Relaxed structures: amorphous Fe68P22Mo10

A learned potential made each cell by melting and quenching, and DFT then relaxed it at 0 K.

A cell of the glass, with its volume free (68 Fe, 10 Mo and 22 P atoms), relaxed in r2SCAN:
100
Lattice="10.7068 0 0 0 10.7068 0 0 0 10.7068" pbc="T T T"
P 2.123 6.919 0.089
Fe 6.179 8.916 0.114
Fe 9.036 3.676 0.203
P 1.83 0.319 0.546
Fe 0.506 2.063 0.501
Fe 10.294 10.132 0.547
Fe 4.088 10.078 0.589
P 4.734 1.907 0.701
Fe 2.801 3.296 0.707
Mo 5.633 4.322 0.655
Fe 0.238 7.734 0.916
P 7.884 10.193 0.863
Fe 7.143 2.175 1.196
P 0.419 4.08 1.281
Fe 9.575 5.797 1.57
Fe 7.236 6.61 1.571
Fe 2.52 8.381 1.815
Fe 1.751 5.73 1.914
Fe 4.94 7.695 1.897
P 7.602 4.373 2.009
P 3.855 4.947 2.184
Fe 5.87 0.372 2.25
Fe 3.028 1.063 2.335
Fe 9.532 2.842 2.488
Fe 8.92 8.384 2.47
P 0.497 9.228 2.539
Fe 0.278 0.751 2.647
Fe 8.463 0.486 2.823
Fe 4.668 2.807 2.848
P 4.097 9.651 2.895
Fe 1.743 3.021 2.973
P 6.773 7.657 3.431
Fe 0.163 4.835 3.508
Mo 5.823 5.361 3.58
Fe 3.253 6.881 3.575
Fe 7.32 2.771 3.692
Fe 0.248 7.232 3.662
Fe 8.509 5.976 3.78
Fe 3.194 4.652 4.385
Mo 2.205 9.392 4.381
Fe 7.748 9.481 4.427
P 6.607 0.749 4.458
Fe 10.198 9.703 4.479
Fe 4.349 0.527 4.567
P 9.318 3.602 4.649
Fe 4.978 8.345 4.62
Fe 1.387 1.025 4.761
P 3.157 2.438 4.831
Fe 9.561 1.277 5.052
Fe 5.292 3.069 5.148
P 1.357 5.88 5.271
P 9.318 7.808 5.259
Mo 0.987 3.485 5.531
Fe 7.346 4.437 5.471
Fe 9.725 5.618 5.89
Mo 7.149 7.25 5.911
Fe 2.805 7.509 5.903
Fe 5.033 5.643 6.025
Fe 7.406 1.882 6.256
P 3.978 9.796 6.278
Fe 0.521 7.914 6.431
Fe 6.272 9.919 6.365
Fe 0.486 10.352 6.627
Fe 8.726 9.549 6.794
Fe 9.3 3.356 6.893
Fe 2.711 1.007 6.98
Mo 3.359 3.854 7.037
Fe 4.838 7.812 7.128
P 0.513 1.869 7.155
P 5.792 3.689 7.265
Fe 5.051 1.464 7.461
Fe 7.35 5.351 7.571
Fe 0.814 5.097 7.702
P 3.289 6.213 7.761
Fe 2.37 9.334 7.797
Fe 9.3 0.918 7.855
P 7.075 0.671 8.141
Mo 9.288 7.121 8.164
Fe 6.721 7.714 8.551
Fe 5.033 9.916 8.57
P 9.228 4.736 8.663
Fe 1.313 7.275 8.7
Fe 10.463 9.281 8.748
Fe 5.228 5.37 8.787
Fe 1.988 2.893 9.022
Mo 7.337 2.973 8.952
Fe 0.873 0.625 9.083
Fe 10.3 2.83 9.057
Fe 7.982 9.715 9.204
Fe 4.485 2.989 9.326
Fe 3.394 0.755 9.411
Mo 3.979 7.802 9.634
Fe 2.83 5.042 9.681
Fe 0.125 5.568 10.114
Fe 7.724 5.598 10.095
Fe 6.129 0.643 10.213
Fe 1.816 9.167 10.17
Fe 8.876 1.178 10.309
P 5.758 6.631 10.599
Mo 8.785 7.847 10.576

A cell of the glass, with its volume free (68 Fe, 10 Mo and 22 P atoms), relaxed in r2SCAN:
100
Lattice="10.6668 0 0 0 10.6668 0 0 0 10.6668" pbc="T T T"
Fe 0.477 0.987 0.031
P 4.296 6.487 0.145
Mo 0.316 8.977 0.263
Fe 9.497 2.86 0.416
Fe 6.806 7.071 0.406
Fe 7.28 4.059 0.948
Fe 2.443 1.913 1.016
Mo 5.157 2.544 1.128
Fe 9.092 5.452 1.296
Fe 4.437 10.397 1.303
Fe 2.699 8.435 1.406
Fe 9.492 10.595 1.542
Fe 7.477 1.485 1.554
Fe 5.136 5.066 1.741
Fe 6.525 9.265 1.659
Mo 0.833 4.084 1.799
Fe 0.484 6.741 1.844
Fe 2.805 6.047 1.86
Fe 4.862 7.572 2.222
P 3.213 3.852 2.286
Mo 8.879 8.036 2.266
Fe 1.734 10.641 2.347
Fe 0.018 1.746 2.423
P 9.159 3.478 2.641
Fe 6.974 6.401 2.728
P 0.476 8.82 2.743
P 3.845 1.121 2.951
P 7.901 10.386 3.109
Mo 6.837 3.722 3.38
Fe 6.068 0.978 3.587
Fe 4.382 9.637 3.553
Fe 2.163 2.402 3.736
Fe 9.491 5.507 3.706
Fe 1.583 5.5 3.801
Mo 2.488 7.918 3.837
Fe 4.534 3.021 3.935
Fe 8.619 1.674 4.026
Fe 4.37 5.542 3.963
Fe 6.764 8.828 4.176
Fe 9.743 9.907 4.228
P 0.51 0.925 4.498
Fe 0.137 3.299 4.53
P 8.368 7.397 4.601
P 4.965 7.665 4.616
Fe 10.612 7.515 4.688
Fe 2.744 0.195 4.786
Fe 6.827 5.777 5.096
Fe 8.623 3.82 5.294
P 0.313 5.42 5.637
Fe 7.553 0.059 5.706
Fe 6.533 2.368 5.725
P 5.104 4.173 5.813
Mo 2.61 4.278 5.78
Fe 5.104 10.58 5.821
Fe 0.976 9.4 5.865
Fe 2.049 6.845 6.046
Fe 3.622 8.637 6.202
Fe 9.646 1.271 6.254
Fe 1.403 1.748 6.403
Fe 8.89 6.08 6.419
Fe 4.723 6.363 6.381
Fe 9.113 8.9 6.439
Fe 4.011 2.014 6.458
Fe 6.428 8.47 6.646
P 2.738 10.601 6.987
Fe 0.141 3.756 7.093
P 8.621 3.15 7.424
Mo 6.858 4.76 7.521
P 6.279 0.994 7.598
Mo 0.154 7.113 7.652
P 2.384 3.229 7.952
Fe 4.119 4.672 7.987
P 3.189 6.869 7.971
Fe 0.452 10.414 8.18
Fe 8.232 10.503 8.176
Fe 7.948 7.356 8.331
Fe 4.56 10.331 8.329
Fe 2.289 8.874 8.36
Fe 1.717 5.253 8.519
Fe 9.978 1.839 8.624
Fe 5.556 6.77 8.718
Fe 2.3 1.24 8.816
Fe 4.816 2.546 8.786
P 9.695 8.817 8.849
Fe 9.505 4.787 8.88
P 6.347 8.906 8.997
Mo 7.332 2.615 9.413
Fe 0.975 3.246 9.794
P 7.588 5.423 9.769
Fe 5.445 4.635 9.985
Fe 2.054 7.133 10.121
Fe 6.237 0.296 10.163
P 4.055 1.05 10.231
P 8.736 0.792 10.283
Fe 9.515 7.009 10.285
Fe 4.571 8.657 10.35
Fe 2.429 10.125 10.388
P 0.506 5.409 10.472
Fe 8.107 9.215 10.486
Fe 3.074 4.354 10.584

A cell of the glass, with its volume free (68 Fe, 10 Mo and 22 P atoms), relaxed in r2SCAN:
100
Lattice="10.6994 0 0 0 10.6994 0 0 0 10.6994" pbc="T T T"
Fe 7.495 3.25 0.108
Fe 7.726 6.19 0.336
Fe 4.323 6.46 0.308
Fe 0.497 8.465 0.336
Fe 1.255 3.414 0.433
Fe 3.879 10.413 0.468
Fe 9.814 1.934 0.652
Fe 8.608 8.537 0.735
Mo 1.427 0.644 0.923
Fe 5.401 4.37 1.012
Fe 7.912 0.567 1.129
P 2.867 4.924 1.12
Fe 10.338 6.133 1.237
Mo 5.413 1.738 1.479
P 9.996 10.276 1.625
P 2.162 9.23 1.722
Fe 2.013 6.94 1.819
Fe 6.051 9.9 1.762
Fe 4.168 8.234 2.035
Mo 3.193 2.739 2.142
Fe 9.67 3.809 2.093
P 7.498 2.736 2.274
Fe 6.388 7.439 2.349
Fe 7.6 5.072 2.359
P 8.597 7.104 2.455
P 0.681 2.281 2.569
Fe 4.364 5.728 2.885
Fe 3.671 10.668 2.863
Fe 1.374 4.577 2.999
Fe 10.486 8.225 2.965
Fe 8.205 9.522 3.042
Fe 9.144 1.406 3.359
Fe 0.53 0.036 3.518
Fe 5.599 3.671 3.459
Fe 6.696 1.093 3.738
Fe 9.899 5.687 3.736
Fe 2.141 8.718 3.923
P 1.274 6.639 3.996
Fe 5.874 9.451 4.116
P 6.435 5.819 4.195
Fe 7.948 3.778 4.323
P 3.429 3.889 4.302
P 4.159 7.804 4.33
Fe 1.811 2.322 4.565
Fe 10.314 3.269 4.625
Mo 4.299 1.538 4.735
Fe 8.138 7.665 4.773
P 2.344 0.125 4.913
P 10.016 9.391 4.899
Fe 8.055 10.283 5.395
Mo 4.454 5.625 5.632
Fe 1.28 5.004 5.721
Fe 10.643 7.368 5.741
Fe 8.253 1.924 5.824
Fe 5.794 3.108 5.816
Fe 10.436 0.852 5.874
Fe 9.288 5.301 5.971
Fe 2.491 7.219 5.985
Mo 4.128 9.67 6.085
Fe 6.185 0.658 6.173
P 6.465 8.617 6.244
Fe 1.269 9.48 6.344
Fe 6.91 6.243 6.433
P 0.977 2.736 6.594
P 7.596 3.991 6.661
Mo 3.313 3.45 6.767
Fe 9.294 9.118 7.085
Fe 2.338 0.952 7.253
Fe 9.754 3.325 7.376
P 9.119 6.954 7.468
Fe 4.724 1.592 7.796
Mo 5 7.44 7.844
P 2.832 8.507 7.844
Fe 8.618 0.62 7.922
Fe 5.458 4.47 7.936
P 0.121 10.507 7.926
Fe 0.212 5.615 7.965
Fe 2.868 5.911 8.034
Fe 6.509 9.985 8.004
Fe 6.981 2.432 8.203
Fe 0.714 8.014 8.381
Fe 1.533 3.738 8.62
Mo 8.085 5.086 8.672
Fe 7.502 7.746 8.786
Fe 4.169 10.106 8.766
Fe 0.394 1.732 9.223
P 8.942 2.554 9.327
Fe 1.841 10.197 9.339
P 6.007 6.051 9.545
Fe 3.084 1.794 9.697
Fe 3.654 4.248 9.727
Fe 9.709 7.044 9.751
P 5.393 2.8 9.858
P 7.74 9.917 9.853
Fe 5.942 0.611 9.983
Fe 9.956 10.332 10.003
Fe 10.084 4.407 10.12
Fe 1.441 5.995 10.17
Fe 2.921 8.183 10.208
Mo 5.743 8.526 10.424

A cell of the glass, with its volume free (68 Fe, 10 Mo and 22 P atoms), relaxed in r2SCAN:
100
Lattice="10.7058 0 0 0 10.7058 0 0 0 10.7058" pbc="T T T"
Fe 7.915 3.707 0.15
Fe 3.046 9.926 0.478
P 0.772 10.195 0.559
P 8.478 1.384 0.665
Fe 4.627 3.863 0.656
Fe 9.874 8.591 0.673
Fe 0.656 5.115 0.759
Fe 3.065 5.756 0.751
Fe 1.376 7.639 0.818
Fe 7.598 9.94 0.835
Mo 10.655 2.631 0.97
Fe 5.221 6.381 1.344
Mo 6.23 1.699 1.375
P 5.222 10.03 1.401
Fe 3.701 1.403 1.536
P 9.264 4.823 1.569
Fe 7.78 6.855 1.614
Fe 2.354 3.514 1.971
Fe 1.543 0.878 2.105
Fe 3.63 8.182 2.119
Fe 6.515 4.336 2.185
Fe 9.703 0.189 2.251
Fe 0.753 9.256 2.607
Mo 8.6 2.678 2.693
P 1.812 5.824 2.656
Mo 10.293 6.807 2.689
Fe 6.099 8.416 2.666
P 8.82 8.796 2.677
Fe 4.503 3.145 3.182
Fe 0.142 4.208 3.326
Fe 7.518 10.589 3.443
P 0.107 1.878 3.52
P 6.353 6.246 3.489
Mo 4.804 0.2 3.58
Fe 8.38 5.23 3.641
Mo 4.008 5.925 3.746
P 2.581 9.994 3.796
Fe 2.607 1.77 4.039
Fe 6.662 2.267 4.113
Fe 1.602 7.766 4.063
Fe 8.025 7.507 4.442
Fe 2.269 4.247 4.666
Fe 10.017 9.061 4.656
P 6.052 9.162 4.849
Fe 3.894 8.318 4.93
Mo 9.021 0.977 5.041
Fe 8.906 3.498 5.126
Fe 6.045 4.451 5.084
Fe 10.643 5.82 5.199
Fe 0.856 0.148 5.254
Fe 4.608 2.199 5.54
Fe 0.494 2.785 5.537
Fe 6.27 0.477 5.749
P 2.324 6.478 5.692
Fe 5.937 7.058 5.833
Fe 3.566 10.647 6.047
Fe 8.246 5.534 6.187
Fe 7.85 9.324 6.227
P 2.505 2.492 6.306
P 9.307 7.658 6.413
Fe 4.091 5.623 6.609
Fe 7.231 2.816 6.716
Fe 0.81 7.885 6.711
P 10.143 4.156 6.964
P 7.969 0.633 7.22
P 5.11 3.581 7.184
P 1.814 9.783 7.218
Fe 10.125 10.048 7.172
Fe 1.712 4.701 7.274
Fe 5.472 9.342 7.345
Fe 9.736 2.023 7.426
Fe 3.211 7.898 7.473
Fe 6.286 5.302 7.646
Fe 1.377 1.27 7.761
Fe 5.556 1.257 7.904
Fe 10.1 6.118 7.87
Mo 7.578 7.34 8.105
Fe 3.376 2.879 8.351
P 5.187 7.219 8.396
Fe 8.325 4.404 8.545
Mo 3.436 10.663 8.753
Fe 9.916 8.279 8.872
Fe 7.589 9.866 8.87
Fe 4.015 5.385 9.108
Fe 7.796 1.655 9.258
Fe 6.033 3.418 9.29
Fe 10.646 4.012 9.281
Mo 1.396 6.509 9.255
P 0.024 1.755 9.437
Fe 1.332 9.105 9.357
P 2.195 4.237 9.916
Fe 3.58 7.8 10.036
Fe 5.583 10.518 10.019
Fe 9.619 10.637 10.045
P 4.576 1.803 10.054
Fe 2.251 1.865 10.334
Fe 6.73 5.691 10.256
Fe 9.451 6.087 10.323
P 8.064 7.975 10.298
Fe 5.884 8.201 10.51
